Relaxed crystal structures

Dy2FeCo2 (Immm), relaxed in r2SCAN:
{"group": "Immm", "cell": {"a": 4.002, "b": 5.17, "c": 8.576}, "sites": [["Dy", "4i", 0, 0, 0.2991], ["Fe", "2b", 0, 0.5, 0.5], ["Co", "4g", 0, 0.2685, 0]]}

Dy2MgCo2 (Immm), relaxed in r2SCAN:
{"group": "Immm", "cell": {"a": 4.239, "b": 5.646, "c": 8.256}, "sites": [["Dy", "4i", 0, 0, 0.2936], ["Mg", "2b", 0, 0.5, 0.5], ["Co", "4g", 0, 0.3037, 0]]}

Y2MgCo2 (Immm), relaxed in r2SCAN:
{"group": "Immm", "cell": {"a": 4.242, "b": 5.686, "c": 8.38}, "sites": [["Y", "4i", 0, 0, 0.2942], ["Mg", "2b", 0, 0.5, 0.5], ["Co", "4g", 0, 0.3048, 0]]}

Y2Co2In (Immm), relaxed in r2SCAN:
{"group": "Immm", "cell": {"a": 4.277, "b": 5.71, "c": 8.437}, "sites": [["Y", "4i", 0, 0, 0.2953], ["In", "2b", 0, 0.5, 0.5], ["Co", "4g", 0, 0.3072, 0]]}
